Relaxed structures from a DFT study of an adlayer of NO on Al-terminated γ-TiAl(110)

They can include metastable forms and reference structures, such as a clean host or a free molecule. Learned potentials proposed many of the starting structures, and made any amorphous part.

A slab (Al48N10O10Ti36), relaxed in rev-vdW-DF2 with the first 48 atoms held:
104
Lattice="12.1905 0 0 -4.0635 11.2331 0 0 0 25" pbc="T T F"
Al 0 1.404 6
Al 4.064 1.404 6
Al 8.127 1.404 6
Al 0 4.212 6
Al 4.064 4.212 6
Al 8.127 4.212 6
Al 0 7.021 6
Al 4.064 7.021 6
Al 8.127 7.021 6
Al 0 9.829 6
Al 4.064 9.829 6
Al 8.127 9.829 6
Ti 2.032 0 7.404
Ti 6.095 0 7.404
Ti 10.159 0 7.404
Ti 2.032 2.808 7.404
Ti 6.095 2.808 7.404
Ti 10.159 2.808 7.404
Ti -2.032 5.617 7.404
Ti 2.032 5.617 7.404
Ti 6.095 5.617 7.404
Ti -2.032 8.425 7.404
Ti 2.032 8.425 7.404
Ti 6.095 8.425 7.404
Al 0 1.404 8.808
Al 4.064 1.404 8.808
Al 8.127 1.404 8.808
Al 0 4.212 8.808
Al 4.064 4.212 8.808
Al 8.127 4.212 8.808
Al 0 7.021 8.808
Al 4.064 7.021 8.808
Al 8.127 7.021 8.808
Al 0 9.829 8.808
Al 4.064 9.829 8.808
Al 8.127 9.829 8.808
Ti 2.032 0 10.212
Ti 6.095 0 10.212
Ti 10.159 0 10.212
Ti 2.032 2.808 10.212
Ti 6.095 2.808 10.212
Ti 10.159 2.808 10.212
Ti -2.032 5.617 10.212
Ti 2.032 5.617 10.212
Ti 6.095 5.617 10.212
Ti -2.032 8.425 10.212
Ti 2.032 8.425 10.212
Ti 6.095 8.425 10.212
Al 8.164 1.37 11.45
Al 8.161 4.26 11.401
Al 8.146 7.061 11.515
Al 4.11 6.915 11.618
Al 4.085 9.719 11.556
Al 8.118 9.886 11.648
Al 4.085 1.399 11.697
Al -0.054 4.23 11.651
Al 4.076 4.178 11.745
Al -0.013 7.023 11.661
Al -0.142 1.468 11.753
Al 0.08 9.833 11.89
Ti 6.401 -0.001 12.974
Ti 9.89 2.846 12.973
Ti 6.542 2.92 13.04
Ti 1.906 5.447 13.014
Ti 6.169 8.224 12.985
Ti 2.156 8.306 13
Ti 1.968 0.144 13.093
Ti 6.404 5.524 13.123
Ti -2.208 8.515 13.085
Ti 5.906 11.218 13.073
Ti 9.707 5.63 13.211
N 8.061 4.193 13.391
N 3.501 1.289 13.51
N 3.086 4.062 13.482
N 11.106 1.449 13.569
N -3.461 9.835 13.578
N 1.193 9.868 13.612
N 6.223 1.497 14.318
Al 4.084 6.86 14.298
N 5.997 9.68 14.272
N 10.383 4.174 14.392
N -1.804 7.142 14.456
Al 4.166 9.489 14.548
Ti 2.342 2.632 14.557
Al -0.022 4.41 14.592
Al 4.576 4.255 14.691
Al 0.128 7.074 14.707
O 1.461 0.898 14.754
Al 4.556 1.246 15.099
Al -0.181 1.405 15.237
Al 7.71 0.97 15.292
Al 8.744 3.96 15.299
Al 7.643 9.838 15.265
O 0.578 3.032 15.519
Al 1.336 9.832 15.574
O 3.892 2.857 15.687
Al 8.928 7.047 15.664
O 3.195 10.465 15.724
O 0.907 8.172 15.793
O 8.517 2.35 15.901
O 8.392 5.473 16.043
O 11.451 0.08 16.14
O 8.115 8.433 16.134
O 0.476 11.176 16.192

A slab (Al48N10O10Ti36), relaxed in rev-vdW-DF2 with the first 48 atoms held:
104
Lattice="12.1905 0 0 -4.0635 11.2331 0 0 0 25" pbc="T T F"
Al 0 1.404 6
Al 4.064 1.404 6
Al 8.127 1.404 6
Al 0 4.212 6
Al 4.064 4.212 6
Al 8.127 4.212 6
Al 0 7.021 6
Al 4.064 7.021 6
Al 8.127 7.021 6
Al 0 9.829 6
Al 4.064 9.829 6
Al 8.127 9.829 6
Ti 2.032 0 7.404
Ti 6.095 0 7.404
Ti 10.159 0 7.404
Ti 2.032 2.808 7.404
Ti 6.095 2.808 7.404
Ti 10.159 2.808 7.404
Ti -2.032 5.617 7.404
Ti 2.032 5.617 7.404
Ti 6.095 5.617 7.404
Ti -2.032 8.425 7.404
Ti 2.032 8.425 7.404
Ti 6.095 8.425 7.404
Al 0 1.404 8.808
Al 4.064 1.404 8.808
Al 8.127 1.404 8.808
Al 0 4.212 8.808
Al 4.064 4.212 8.808
Al 8.127 4.212 8.808
Al 0 7.021 8.808
Al 4.064 7.021 8.808
Al 8.127 7.021 8.808
Al 0 9.829 8.808
Al 4.064 9.829 8.808
Al 8.127 9.829 8.808
Ti 2.032 0 10.212
Ti 6.095 0 10.212
Ti 10.159 0 10.212
Ti 2.032 2.808 10.212
Ti 6.095 2.808 10.212
Ti 10.159 2.808 10.212
Ti -2.032 5.617 10.212
Ti 2.032 5.617 10.212
Ti 6.095 5.617 10.212
Ti -2.032 8.425 10.212
Ti 2.032 8.425 10.212
Ti 6.095 8.425 10.212
Al 4.065 1.453 11.52
Al -0.014 4.103 11.49
Al 0.02 7.061 11.464
Al 0.024 9.909 11.48
Al 8.151 1.418 11.63
Al 4.073 4.285 11.596
Al 4.059 9.794 11.631
Al 8.173 7.009 11.712
Al 8.243 9.905 11.724
Al -0.037 1.326 11.841
Al 8.156 4.25 11.787
Al 3.928 6.998 11.773
Ti 6.251 8.479 12.799
Ti 2.159 2.901 12.919
Ti 5.982 2.89 12.898
Ti 5.902 0.035 13.038
Ti -1.661 5.69 12.993
Ti 1.786 8.36 13.048
Ti -1.711 8.638 12.962
Ti 1.683 5.478 13.079
Ti 2.434 0.182 13.288
Ti 10.381 2.961 13.31
Ti 5.843 11.217 13.26
Ti 6.043 5.713 13.426
N 4.811 9.463 13.407
N -0.24 4.277 13.469
N 2.966 6.916 13.549
N 7.171 4.246 13.555
N 7.334 7.109 13.644
N 11.288 1.265 13.733
N 6.646 1.462 13.977
N -1.959 7.122 14.261
N 2.145 9.82 14.285
N 2.294 4.004 14.518
Al 4.11 3.853 14.767
Al 8.569 4.436 14.781
Al 0.248 9.941 14.788
Al -0.192 7.315 14.899
O 9.133 2.782 14.973
Al 3.913 9.731 15.009
O 4.851 5.501 15.075
O 8.891 0.024 15.184
O 1.403 0.32 15.234
Al 0.164 1.515 15.18
Al 3.819 6.914 15.15
Al 8.509 7.172 15.175
Al -2.698 9.809 15.162
Al 0.604 4.286 15.285
Al 7.975 1.501 15.389
Al 5.323 1.626 15.5
O 0.617 5.991 15.646
O 8.347 5.641 15.958
O 4.018 8.332 16.038
O 8.492 8.719 15.982
O 0.032 2.905 16.136
O 6.701 1.573 16.573

A slab (Al48N10O10Ti36), relaxed in rev-vdW-DF2 with the first 48 atoms held:
104
Lattice="12.1905 0 0 -4.0635 11.2331 0 0 0 25" pbc="T T F"
Al 0 1.404 6
Al 4.064 1.404 6
Al 8.127 1.404 6
Al 0 4.212 6
Al 4.064 4.212 6
Al 8.127 4.212 6
Al 0 7.021 6
Al 4.064 7.021 6
Al 8.127 7.021 6
Al 0 9.829 6
Al 4.064 9.829 6
Al 8.127 9.829 6
Ti 2.032 0 7.404
Ti 6.095 0 7.404
Ti 10.159 0 7.404
Ti 2.032 2.808 7.404
Ti 6.095 2.808 7.404
Ti 10.159 2.808 7.404
Ti -2.032 5.617 7.404
Ti 2.032 5.617 7.404
Ti 6.095 5.617 7.404
Ti -2.032 8.425 7.404
Ti 2.032 8.425 7.404
Ti 6.095 8.425 7.404
Al 0 1.404 8.808
Al 4.064 1.404 8.808
Al 8.127 1.404 8.808
Al 0 4.212 8.808
Al 4.064 4.212 8.808
Al 8.127 4.212 8.808
Al 0 7.021 8.808
Al 4.064 7.021 8.808
Al 8.127 7.021 8.808
Al 0 9.829 8.808
Al 4.064 9.829 8.808
Al 8.127 9.829 8.808
Ti 2.032 0 10.212
Ti 6.095 0 10.212
Ti 10.159 0 10.212
Ti 2.032 2.808 10.212
Ti 6.095 2.808 10.212
Ti 10.159 2.808 10.212
Ti -2.032 5.617 10.212
Ti 2.032 5.617 10.212
Ti 6.095 5.617 10.212
Ti -2.032 8.425 10.212
Ti 2.032 8.425 10.212
Ti 6.095 8.425 10.212
Al 4.042 1.477 11.549
Al 0.042 4.172 11.504
Al 4.048 4.249 11.463
Al 8.15 7.02 11.515
Al 8.181 9.907 11.487
Al -0.005 7.161 11.587
Al -0.016 9.818 11.588
Al -0.074 1.361 11.694
Al 8.137 4.233 11.747
Al 4.076 6.935 11.701
Al 4.118 9.858 11.654
Al 8.157 1.458 11.75
Ti 5.876 0.187 12.996
Ti 2.155 3.001 12.995
Ti -1.749 5.639 13.039
Ti -2.23 8.326 13.047
Ti 6.305 8.63 12.95
Ti -1.954 11.206 12.952
Ti 5.784 3.114 13.085
Ti 2.33 8.51 13.132
Ti 10.479 2.92 13.185
Ti 1.494 5.767 13.268
N -0.246 4.312 13.445
N 7.926 7.521 13.396
Ti 9.978 0.033 13.495
Ti 6.599 5.882 13.465
N 4.33 9.288 13.53
N 11.413 1.302 13.647
N 3.194 6.798 13.597
Al 4.01 4.988 14.102
N 1.965 1.477 14.242
N 6.262 1.624 14.321
N 1.776 9.939 14.333
N 2.342 4.296 14.423
Al -0.144 9.852 14.428
Al 3.814 1.316 14.505
Al 8.482 4.174 14.501
O 6.775 9.832 14.454
Al 8.111 1.693 14.639
N -1.996 6.785 14.572
Al 4.644 7.494 14.668
Al -0.323 7.373 15.001
O 5.184 2.377 15.072
O 7.572 5.533 15.21
Al 8.489 7.059 15.186
O 8.91 0.267 15.299
Al 0.343 1.447 15.269
Al 0.641 4.322 15.252
O 0.722 6.072 15.419
Al 4.069 9.907 15.392
O 2.317 10.131 15.642
Al 7.766 9.791 15.897
O 0.067 2.961 16.066
O 4.638 8.444 16.115
O 0.233 0.069 16.293
O 8.26 8.255 16.378

A slab (Al48N10O10Ti36), relaxed in rev-vdW-DF2 with the first 48 atoms held:
104
Lattice="12.1905 0 0 -4.0635 11.2331 0 0 0 25" pbc="T T F"
Al 0 1.404 6
Al 4.064 1.404 6
Al 8.127 1.404 6
Al 0 4.212 6
Al 4.064 4.212 6
Al 8.127 4.212 6
Al 0 7.021 6
Al 4.064 7.021 6
Al 8.127 7.021 6
Al 0 9.829 6
Al 4.064 9.829 6
Al 8.127 9.829 6
Ti 2.032 0 7.404
Ti 6.095 0 7.404
Ti 10.159 0 7.404
Ti 2.032 2.808 7.404
Ti 6.095 2.808 7.404
Ti 10.159 2.808 7.404
Ti -2.032 5.617 7.404
Ti 2.032 5.617 7.404
Ti 6.095 5.617 7.404
Ti -2.032 8.425 7.404
Ti 2.032 8.425 7.404
Ti 6.095 8.425 7.404
Al 0 1.404 8.808
Al 4.064 1.404 8.808
Al 8.127 1.404 8.808
Al 0 4.212 8.808
Al 4.064 4.212 8.808
Al 8.127 4.212 8.808
Al 0 7.021 8.808
Al 4.064 7.021 8.808
Al 8.127 7.021 8.808
Al 0 9.829 8.808
Al 4.064 9.829 8.808
Al 8.127 9.829 8.808
Ti 2.032 0 10.212
Ti 6.095 0 10.212
Ti 10.159 0 10.212
Ti 2.032 2.808 10.212
Ti 6.095 2.808 10.212
Ti 10.159 2.808 10.212
Ti -2.032 5.617 10.212
Ti 2.032 5.617 10.212
Ti 6.095 5.617 10.212
Ti -2.032 8.425 10.212
Ti 2.032 8.425 10.212
Ti 6.095 8.425 10.212
Al 8.102 1.415 11.416
Al 8.165 4.306 11.51
Al 4.045 6.936 11.511
Al 0.011 7.026 11.495
Al 4.064 9.824 11.455
Al 8.144 7.071 11.644
Al 4.062 1.415 11.741
Al 0.011 4.193 11.659
Al 4.067 4.187 11.679
Al 0.06 9.819 11.681
Al 8.109 9.821 11.7
Al -0.053 1.406 11.759
Ti 2.008 5.598 12.892
Ti -2.001 5.571 13.036
Ti 6.225 5.744 12.959
Ti -2.016 11.182 12.956
Ti 5.79 11.179 13.026
Ti 6.453 0.084 13.066
Ti 2.358 8.438 13.128
Ti 5.632 8.381 13.099
Ti 9.604 2.699 13.187
Ti 6.537 2.98 13.208
Ti -1.968 8.453 13.187
Ti 2.097 2.802 13.439
N 3.311 4.33 13.518
N -3.329 9.726 13.493
O -0.565 9.765 13.542
N 3.284 1.368 13.593
N 6.154 1.501 14.328
N 10.213 4.08 14.295
N 1.854 6.965 14.261
N 6.043 9.753 14.343
N 2.124 9.888 14.301
N 6.316 4.498 14.413
N -1.648 6.993 14.407
Al -0.368 1.34 14.565
O 0.68 2.774 14.832
Al -0.251 4.258 14.932
Al 3.745 6.974 14.906
Al 8.016 1.36 15.006
Al 8.21 4.248 14.975
Al 4.096 9.808 14.968
Al 4.497 4.503 15.074
Al 7.822 9.752 15.122
Al 4.403 1.55 15.214
Al 0.214 6.951 15.329
Al 0.455 9.874 15.274
O -0.04 0.126 15.695
Al 9.152 6.956 15.704
O 4.159 3.084 15.945
O 4.153 0.096 16.037
O 8.286 8.361 16.011
O 4.095 11.192 16.006
O 0.156 5.41 16.089
O 0.156 8.439 16.128
O 8.566 5.428 16.159

A slab (Al48N10O10Ti36), relaxed in rev-vdW-DF2 with the first 48 atoms held:
104
Lattice="12.1905 0 0 -4.0635 11.2331 0 0 0 25" pbc="T T F"
Al 0 1.404 6
Al 4.064 1.404 6
Al 8.127 1.404 6
Al 0 4.212 6
Al 4.064 4.212 6
Al 8.127 4.212 6
Al 0 7.021 6
Al 4.064 7.021 6
Al 8.127 7.021 6
Al 0 9.829 6
Al 4.064 9.829 6
Al 8.127 9.829 6
Ti 2.032 0 7.404
Ti 6.095 0 7.404
Ti 10.159 0 7.404
Ti 2.032 2.808 7.404
Ti 6.095 2.808 7.404
Ti 10.159 2.808 7.404
Ti -2.032 5.617 7.404
Ti 2.032 5.617 7.404
Ti 6.095 5.617 7.404
Ti -2.032 8.425 7.404
Ti 2.032 8.425 7.404
Ti 6.095 8.425 7.404
Al 0 1.404 8.808
Al 4.064 1.404 8.808
Al 8.127 1.404 8.808
Al 0 4.212 8.808
Al 4.064 4.212 8.808
Al 8.127 4.212 8.808
Al 0 7.021 8.808
Al 4.064 7.021 8.808
Al 8.127 7.021 8.808
Al 0 9.829 8.808
Al 4.064 9.829 8.808
Al 8.127 9.829 8.808
Ti 2.032 0 10.212
Ti 6.095 0 10.212
Ti 10.159 0 10.212
Ti 2.032 2.808 10.212
Ti 6.095 2.808 10.212
Ti 10.159 2.808 10.212
Ti -2.032 5.617 10.212
Ti 2.032 5.617 10.212
Ti 6.095 5.617 10.212
Ti -2.032 8.425 10.212
Ti 2.032 8.425 10.212
Ti 6.095 8.425 10.212
Al 8.068 4.194 11.485
Al 4.105 6.921 11.475
Al -0.039 1.529 11.554
Al -0.036 4.246 11.626
Al 8.11 7.112 11.572
Al 8.107 9.791 11.559
Al 0.065 9.868 11.607
Al 4.031 1.421 11.705
Al 4.099 4.136 11.678
Al -0.02 6.999 11.677
Al 4.187 9.968 11.695
Al 8.011 1.399 11.773
N 2.02 7.088 11.803
Ti 5.933 8.231 12.915
Ti -1.953 8.54 12.89
Ti 1.698 0.166 13.039
Ti 6.248 5.498 13.005
Ti 9.94 5.728 12.968
Ti 1.853 2.934 13.076
Ti 5.915 0.052 13.159
Ti 10.011 3.133 13.153
Ti 6.463 11.21 13.181
N 0.965 9.418 13.31
N 8.035 4.346 13.406
Ti 2.371 5.757 13.369
N 4.426 6.925 13.356
N -0.885 7.048 13.431
Ti 2.599 8.458 13.377
N 5.174 9.866 13.624
N 7.368 1.243 13.715
Ti 6.678 2.957 14.243
N 10.219 1.597 14.282
N -1.754 9.941 14.293
Al 3.799 1.558 14.548
Al 4.225 4.226 14.489
Al 0.064 4.429 14.508
Al -0.057 1.748 14.58
N 10.376 4.596 14.6
Al 0.412 7.09 14.812
O 8.047 11.196 14.761
Al 0.008 9.766 14.916
O 4.768 0.155 14.991
Al -3.369 9.683 15.095
Al 8.621 1.3 15.227
O 4.984 2.786 15.205
Al 4.154 7.049 15.222
O 3.213 8.593 15.242
Al 8.605 4.656 15.262
O 3.406 5.498 15.42
Al 7.24 7.127 15.443
Al 4.713 9.591 15.448
O 7.999 2.967 15.715
O 5.591 7.932 15.842
O 0.175 8.376 15.926
O 8.317 8.367 16.002
O 4.63 11.118 16.21

A slab (Al48N10O10Ti36), relaxed in rev-vdW-DF2 with the first 48 atoms held:
104
Lattice="12.1905 0 0 -4.0635 11.2331 0 0 0 25" pbc="T T F"
Al 0 1.404 6
Al 4.064 1.404 6
Al 8.127 1.404 6
Al 0 4.212 6
Al 4.064 4.212 6
Al 8.127 4.212 6
Al 0 7.021 6
Al 4.064 7.021 6
Al 8.127 7.021 6
Al 0 9.829 6
Al 4.064 9.829 6
Al 8.127 9.829 6
Ti 2.032 0 7.404
Ti 6.095 0 7.404
Ti 10.159 0 7.404
Ti 2.032 2.808 7.404
Ti 6.095 2.808 7.404
Ti 10.159 2.808 7.404
Ti -2.032 5.617 7.404
Ti 2.032 5.617 7.404
Ti 6.095 5.617 7.404
Ti -2.032 8.425 7.404
Ti 2.032 8.425 7.404
Ti 6.095 8.425 7.404
Al 0 1.404 8.808
Al 4.064 1.404 8.808
Al 8.127 1.404 8.808
Al 0 4.212 8.808
Al 4.064 4.212 8.808
Al 8.127 4.212 8.808
Al 0 7.021 8.808
Al 4.064 7.021 8.808
Al 8.127 7.021 8.808
Al 0 9.829 8.808
Al 4.064 9.829 8.808
Al 8.127 9.829 8.808
Ti 2.032 0 10.212
Ti 6.095 0 10.212
Ti 10.159 0 10.212
Ti 2.032 2.808 10.212
Ti 6.095 2.808 10.212
Ti 10.159 2.808 10.212
Ti -2.032 5.617 10.212
Ti 2.032 5.617 10.212
Ti 6.095 5.617 10.212
Ti -2.032 8.425 10.212
Ti 2.032 8.425 10.212
Ti 6.095 8.425 10.212
Al 4.081 4.255 11.405
Al 4.075 1.332 11.491
Al 4.124 7.156 11.538
Al 8.078 9.874 11.544
Al 8.088 1.385 11.556
Al -0.023 1.489 11.633
Al -0.005 6.968 11.607
Al 4.164 9.838 11.596
Al 0.037 4.253 11.661
Al 8.035 4.255 11.709
Al 8.113 6.981 11.712
Al 0.061 9.739 11.697
Ti 2.014 0.206 12.809
Ti 2.156 11.067 12.917
Ti 10.138 0.148 13.02
Ti 9.89 2.768 13.003
Ti 2.329 3.061 12.972
Ti 2.344 5.937 13.09
Ti -2.325 8.489 13.168
Ti 5.495 5.532 13.286
Ti 6.211 8.587 13.25
N 3.463 1.415 13.431
N 3.756 4.371 13.362
Ti 10.157 5.484 13.379
Ti 5.073 2.689 13.637
Ti 2.86 8.589 13.651
N 1.038 9.666 13.858
N -1.082 3.855 14.133
Al 0.358 7.79 14.129
N -2.839 10.184 14.099
O -1.396 10.023 14.219
N 5.988 1.086 14.397
N -1.454 7.16 14.419
Al 0.592 4.662 14.53
N 6.216 7.041 14.511
Al 7.893 1.297 14.614
Al -0.361 2.074 14.562
Al 7.956 3.888 14.56
N 6.109 4.144 14.624
Al 8.073 6.927 14.609
Al 4.24 0.124 14.75
N 6.477 10.023 14.674
O 1.288 2.889 14.756
O 8.77 5.371 15.01
O -2.575 7.837 15.16
Al 8.033 10.758 15.204
Al 4.499 7.017 15.336
O 3.934 8.715 15.31
Al 4.768 10.312 15.367
O 5.21 3.475 15.583
O 0.325 1.034 16.036
O 3.271 0.624 16.094
Al 2.064 1.853 16.155
Al 3.854 4.324 16.407
O 4.15 5.975 16.655
O 2.658 3.272 16.981

A slab (Al48N12O12Ti36), relaxed in rev-vdW-DF2 with the first 48 atoms held:
108
Lattice="12.1905 0 0 -4.0635 11.2331 0 0 0 25" pbc="T T F"
Al 0 1.404 6
Al 4.064 1.404 6
Al 8.127 1.404 6
Al 0 4.212 6
Al 4.064 4.212 6
Al 8.127 4.212 6
Al 0 7.021 6
Al 4.064 7.021 6
Al 8.127 7.021 6
Al 0 9.829 6
Al 4.064 9.829 6
Al 8.127 9.829 6
Ti 2.032 0 7.404
Ti 6.095 0 7.404
Ti 10.159 0 7.404
Ti 2.032 2.808 7.404
Ti 6.095 2.808 7.404
Ti 10.159 2.808 7.404
Ti -2.032 5.617 7.404
Ti 2.032 5.617 7.404
Ti 6.095 5.617 7.404
Ti -2.032 8.425 7.404
Ti 2.032 8.425 7.404
Ti 6.095 8.425 7.404
Al 0 1.404 8.808
Al 4.064 1.404 8.808
Al 8.127 1.404 8.808
Al 0 4.212 8.808
Al 4.064 4.212 8.808
Al 8.127 4.212 8.808
Al 0 7.021 8.808
Al 4.064 7.021 8.808
Al 8.127 7.021 8.808
Al 0 9.829 8.808
Al 4.064 9.829 8.808
Al 8.127 9.829 8.808
Ti 2.032 0 10.212
Ti 6.095 0 10.212
Ti 10.159 0 10.212
Ti 2.032 2.808 10.212
Ti 6.095 2.808 10.212
Ti 10.159 2.808 10.212
Ti -2.032 5.617 10.212
Ti 2.032 5.617 10.212
Ti 6.095 5.617 10.212
Ti -2.032 8.425 10.212
Ti 2.032 8.425 10.212
Ti 6.095 8.425 10.212
Al 3.995 4.269 11.409
Al 8.106 9.778 11.368
Al 4.095 1.392 11.497
Al 0.035 1.499 11.524
Al 8.136 6.857 11.532
Al 8.243 1.38 11.636
Al -0.099 4.289 11.716
Al 4.148 7.041 11.689
Al 0.022 7.073 11.737
Al 4.082 9.867 11.671
Al 8.04 4.086 11.784
Al -0.099 9.879 11.94
Ti 2.101 5.563 12.902
Ti 6.136 0.237 12.955
Ti 10.338 2.689 12.955
Ti -2.52 8.351 13.011
Ti 2.129 8.479 12.955
Ti 6.463 8.33 13.109
Ti 6.443 11.051 13.052
Ti 2.382 2.643 13.152
Ti -2.714 11.159 13.218
Ti 5.449 3.232 13.264
N 8.144 9.654 13.386
N -0.459 1.317 13.458
Ti 9.624 5.4 13.625
N 0.954 6.999 13.641
N 0.98 9.989 13.61
N -0.995 4.359 13.653
N 6.169 1.756 14.119
N 2 4.15 14.265
N 6.399 7.009 14.422
N 2.101 1.157 14.548
Ti 4.657 6.426 14.452
N -2.196 7.162 14.525
N 5.81 9.87 14.515
Al 4.01 9.771 14.58
N 5.273 4.467 14.774
O 3.261 8.131 14.848
Al -0.42 7.243 15.028
Al 0.277 4.327 15.112
Al 0.272 1.434 15.295
O 8.289 5.173 15.262
Al 8.101 6.97 15.308
Al 6.988 3.961 15.443
Al 3.502 4.2 15.544
Al 7.39 9.746 15.549
Al 1.173 10.019 15.459
Al 1.952 7.003 15.592
O 2.907 10.685 15.69
Al 3.382 1.391 15.799
Al 6.41 1.186 15.87
O 0.404 5.919 15.929
O -0.022 2.932 16.038
O 3.318 5.921 15.966
O 0.718 8.396 15.984
O 8.033 11.211 16.099
O 4.718 0.338 16.21
O 7.925 8.317 16.339
O 7.093 2.622 16.537
O 3.478 2.866 16.617

A slab (Al48N12O12Ti36), relaxed in rev-vdW-DF2 with the first 48 atoms held:
108
Lattice="12.1905 0 0 -4.0635 11.2331 0 0 0 25" pbc="T T F"
Al 0 1.404 6
Al 4.064 1.404 6
Al 8.127 1.404 6
Al 0 4.212 6
Al 4.064 4.212 6
Al 8.127 4.212 6
Al 0 7.021 6
Al 4.064 7.021 6
Al 8.127 7.021 6
Al 0 9.829 6
Al 4.064 9.829 6
Al 8.127 9.829 6
Ti 2.032 0 7.404
Ti 6.095 0 7.404
Ti 10.159 0 7.404
Ti 2.032 2.808 7.404
Ti 6.095 2.808 7.404
Ti 10.159 2.808 7.404
Ti -2.032 5.617 7.404
Ti 2.032 5.617 7.404
Ti 6.095 5.617 7.404
Ti -2.032 8.425 7.404
Ti 2.032 8.425 7.404
Ti 6.095 8.425 7.404
Al 0 1.404 8.808
Al 4.064 1.404 8.808
Al 8.127 1.404 8.808
Al 0 4.212 8.808
Al 4.064 4.212 8.808
Al 8.127 4.212 8.808
Al 0 7.021 8.808
Al 4.064 7.021 8.808
Al 8.127 7.021 8.808
Al 0 9.829 8.808
Al 4.064 9.829 8.808
Al 8.127 9.829 8.808
Ti 2.032 0 10.212
Ti 6.095 0 10.212
Ti 10.159 0 10.212
Ti 2.032 2.808 10.212
Ti 6.095 2.808 10.212
Ti 10.159 2.808 10.212
Ti -2.032 5.617 10.212
Ti 2.032 5.617 10.212
Ti 6.095 5.617 10.212
Ti -2.032 8.425 10.212
Ti 2.032 8.425 10.212
Ti 6.095 8.425 10.212
Al 4.097 1.427 11.344
Al 0.038 9.761 11.422
Al -0.046 4.16 11.544
Al -0.018 7.045 11.517
Al 8.148 1.451 11.636
Al 8.188 4.204 11.619
Al 4.024 4.288 11.553
Al 8.134 7.056 11.624
Al 4.058 9.828 11.717
Al 0.102 1.399 11.793
Al 3.935 6.966 11.882
Al 8.502 9.805 12.166
Ti 10.165 0.029 12.846
Ti 6.211 5.558 12.948
Ti -1.903 5.785 13
Ti 1.846 8.45 12.99
Ti 5.731 0.055 13.136
Ti 5.744 2.706 13.096
Ti 1.646 5.499 13.11
Ti -1.371 11.193 13.078
Ti 2.662 2.733 13.215
Ti 10.298 2.984 13.196
Ti 6.15 8.337 13.206
N 4.146 1.395 13.302
N 11.345 1.405 13.49
N -0.497 4.511 13.455
N 7.455 6.907 13.537
N 0.285 9.871 13.453
N 7.145 9.838 13.631
N 2.739 6.92 13.732
Ti -1.204 8.509 13.735
N -2.498 9.872 13.904
N 6.162 4.169 14.27
Al 8.282 1.555 14.37
N 6.482 1.349 14.497
N 1.778 3.967 14.478
N -1.966 6.9 14.594
Al 4.306 9.957 14.607
O 2.534 9.723 14.706
Al 8.027 4.121 14.771
Al 4.205 6.774 14.864
O 3.056 3.504 15.025
O 5.003 8.369 14.957
O 9.27 0.253 15.187
Al 8.415 6.894 15.232
Al 8.299 9.828 15.22
Al 0.035 4.041 15.276
Al 11.06 1.139 15.376
Al 0.876 9.827 15.403
Al 4.701 4.341 15.556
O -0.032 8.371 15.65
O 11.022 2.846 15.678
Al 5.328 1.491 15.943
O 8.248 5.331 15.949
Al -0.672 6.789 15.863
O 12.131 0.051 16.089
O 8.203 8.354 16.076
O 0.085 5.392 16.366
O 0.639 11.201 16.377
O 5.098 3.027 16.622

A slab (Al48N12O12Ti36), relaxed in rev-vdW-DF2 with the first 48 atoms held:
108
Lattice="12.1905 0 0 -4.0635 11.2331 0 0 0 25" pbc="T T F"
Al 0 1.404 6
Al 4.064 1.404 6
Al 8.127 1.404 6
Al 0 4.212 6
Al 4.064 4.212 6
Al 8.127 4.212 6
Al 0 7.021 6
Al 4.064 7.021 6
Al 8.127 7.021 6
Al 0 9.829 6
Al 4.064 9.829 6
Al 8.127 9.829 6
Ti 2.032 0 7.404
Ti 6.095 0 7.404
Ti 10.159 0 7.404
Ti 2.032 2.808 7.404
Ti 6.095 2.808 7.404
Ti 10.159 2.808 7.404
Ti -2.032 5.617 7.404
Ti 2.032 5.617 7.404
Ti 6.095 5.617 7.404
Ti -2.032 8.425 7.404
Ti 2.032 8.425 7.404
Ti 6.095 8.425 7.404
Al 0 1.404 8.808
Al 4.064 1.404 8.808
Al 8.127 1.404 8.808
Al 0 4.212 8.808
Al 4.064 4.212 8.808
Al 8.127 4.212 8.808
Al 0 7.021 8.808
Al 4.064 7.021 8.808
Al 8.127 7.021 8.808
Al 0 9.829 8.808
Al 4.064 9.829 8.808
Al 8.127 9.829 8.808
Ti 2.032 0 10.212
Ti 6.095 0 10.212
Ti 10.159 0 10.212
Ti 2.032 2.808 10.212
Ti 6.095 2.808 10.212
Ti 10.159 2.808 10.212
Ti -2.032 5.617 10.212
Ti 2.032 5.617 10.212
Ti 6.095 5.617 10.212
Ti -2.032 8.425 10.212
Ti 2.032 8.425 10.212
Ti 6.095 8.425 10.212
Al 0.025 1.376 11.446
Al 0.05 4.305 11.501
Al 4.064 7.106 11.512
Al 8.097 9.725 11.535
Al -0.033 9.851 11.546
Al 4.028 4.115 11.588
Al 0.129 7.002 11.64
Al 8.084 1.403 11.722
Al 8.192 6.965 11.66
Al 4.142 9.838 11.716
Al 3.925 1.38 11.767
Al 8.124 4.214 11.803
Ti 5.862 5.534 12.818
Ti 10.487 2.841 12.944
Ti 6.298 11.21 12.881
Ti 1.786 2.922 12.991
Ti -1.866 8.373 12.996
Ti 2.027 11.129 12.976
Ti -2.304 11.202 12.972
Ti -1.704 5.618 13.207
Ti 5.978 8.275 13.194
Ti 6.03 2.73 13.325
N -0.27 3.993 13.429
Ti 2.635 5.812 13.401
N 4.534 6.934 13.44
N 2.872 1.407 13.516
N 7.067 4.292 13.6
N -0.379 7.068 13.571
N 7.249 1.277 13.668
N 5.123 9.898 13.658
Ti 1.042 8.557 13.866
N 10.088 1.439 14.124
N -2.264 9.783 14.332
N 0.791 10.505 14.251
O 7.425 7.968 14.434
N 2.182 4.125 14.522
Al 8.545 4.292 14.74
N 2.153 7.144 14.752
Al 4.041 0.977 14.922
O 4.88 2.563 15.018
Al 8.416 1.533 15.1
Al 3.932 4.057 15.115
Al 8.771 6.855 15.105
Al 0.384 3.814 15.281
Al 8.42 9.295 15.325
Al 3.977 7.153 15.353
Al 0.394 6.733 15.458
Al -0.79 9.87 15.561
Al 5.363 9.981 15.603
O 7.196 10.477 15.73
Al 10.944 1.036 15.758
O 4.405 5.521 15.833
O 0.081 8.409 15.829
O 8.344 3.053 15.891
O -0.069 2.264 15.966
O -0.109 5.256 16.101
O 4.704 8.504 16.125
O 3.321 0.196 16.284
O 9.135 0.385 16.256
O 9.153 8.051 16.313
